Relaxed structures: Fm-3m Ac(111) on P63/mmc K3Sb(0001)

7 cells of Ac(111) on 3 of K3Sb(0001), with [2-31] along [1-100]; the film is strained by −1.3% and −1.3% in the plane and +0.7% along its normal. The learned potential PET-MAD placed the film on the substrate, for up to three pairs of terminations. DFT then relaxed up to 6 Å on each side of the interface, with the rest of the substrate held and the rest of the film rigid, and the same atoms of each slab alone.

The interface (Ac28K45Sb15), relaxed in r2SCAN+rVV10:
88
Lattice="0 10.4444 0 -9.0451 -5.2222 0 0 0 50.4" pbc="T T F"
K -9.042 -1.74 6.715
K -6.027 3.482 6.715
K -3.012 8.704 6.715
Sb -6.022 -3.476 8.447
Sb -9.037 1.746 8.447
Sb -3.007 1.746 8.447
K -6.026 -0.003 8.501
K -9.041 5.22 8.501
K -3.011 5.22 8.501
K -3.024 -1.745 10.284
K -6.039 3.477 10.284
K -0.009 3.477 10.284
K -6.03 -3.482 12.058
K -3.015 1.741 12.058
K 0 6.963 12.058
Sb -3.015 -1.741 13.844
K -6.03 0 13.844
K 0 0 13.844
Sb -6.03 3.482 13.844
Sb 0 3.482 13.844
K -3.015 5.222 13.844
K -6.03 -3.482 15.629
K -3.015 1.741 15.629
K 0 6.963 15.629
K -3.015 -1.741 17.405
K -6.03 3.482 17.405
K 0 3.482 17.405
Sb -6.03 -3.482 19.19
K -6.03 0 19.19
K 0 0 19.19
Sb -3.015 1.741 19.19
K -3.015 5.222 19.19
Sb 0 6.963 19.19
K -3.015 -1.741 20.976
K -6.03 3.482 20.976
K 0 3.482 20.976
K -6.03 -3.482 22.751
K -3.015 1.741 22.751
K 0 6.963 22.751
Sb -3.015 -1.741 24.536
K -6.03 0 24.536
K 0 0 24.536
Sb -6.03 3.482 24.536
Sb 0 3.482 24.536
K -3.015 5.222 24.536
K -6.03 -3.482 26.322
K -3.015 1.741 26.322
K 0 6.963 26.322
K -2.99 8.705 27.907
K -6.056 3.514 28.01
K -0.02 3.459 28.034
Sb -5.984 -3.45 29.921
Sb -3.058 1.69 29.938
Sb -0.079 7.045 29.94
K -6.135 0.039 30.226
K -9.003 -5.133 30.335
K -3.023 5.154 30.272
K -3.038 -1.728 30.988
K -6.065 3.481 31.286
K -0.007 3.559 31.397
Ac -3.402 0.983 33.475
Ac -5.234 7.089 33.481
Ac -0.551 7.735 33.584
Ac -8.872 -4.095 34.638
Ac -7.03 -0.25 34.648
Ac -2.353 4.553 34.594
Ac -6.061 3.546 34.911
Ac -3.157 -1.617 36.722
Ac -1.879 2.157 37.53
Ac -0.45 5.864 37.474
Ac -6.981 -2.475 37.577
Ac -8.378 4.265 37.675
Ac -4.351 5.183 37.688
Ac -5.7 1.335 37.806
Ac -5.169 -0.875 40.864
Ac -1.292 -0.129 40.864
Ac -7.753 2.109 40.864
Ac -3.877 2.855 40.864
Ac 0 3.601 40.864
Ac -6.461 5.839 40.864
Ac -2.585 6.585 40.864
Ac -8.621 -3.838 43.972
Ac -7.329 -0.108 43.972
Ac -3.453 0.638 43.972
Ac -6.037 3.622 43.972
Ac -2.161 4.368 43.972
Ac -4.745 7.352 43.972
Ac -0.869 8.098 43.972

The strained slab of Fm-3m Ac(111) alone (Ac28), relaxed in r2SCAN+rVV10:
28
Lattice="0 10.4444 0 -9.0451 -5.2222 0 0 0 23.04" pbc="T T F"
Ac -8.863 -3.958 6.694
Ac -7.571 -0.228 6.694
Ac -3.695 0.518 6.696
Ac -6.279 3.502 6.696
Ac -2.403 4.248 6.694
Ac -4.987 7.233 6.696
Ac -1.11 7.978 6.695
Ac -7.085 -2.391 9.812
Ac -3.209 -1.645 9.813
Ac -5.794 1.339 9.813
Ac -1.917 2.085 9.812
Ac -8.378 4.323 9.812
Ac -4.501 5.069 9.812
Ac -0.625 5.815 9.812
Ac -5.229 -0.894 13.13
Ac -1.353 -0.148 13.13
Ac -7.814 2.09 13.13
Ac -3.937 2.836 13.13
Ac -0.06 3.582 13.13
Ac -6.521 5.82 13.13
Ac -2.645 6.566 13.13
Ac -8.682 -3.857 16.238
Ac -7.39 -0.127 16.238
Ac -3.513 0.619 16.238
Ac -6.097 3.603 16.238
Ac -2.221 4.349 16.238
Ac -4.805 7.334 16.238
Ac -0.929 8.08 16.238
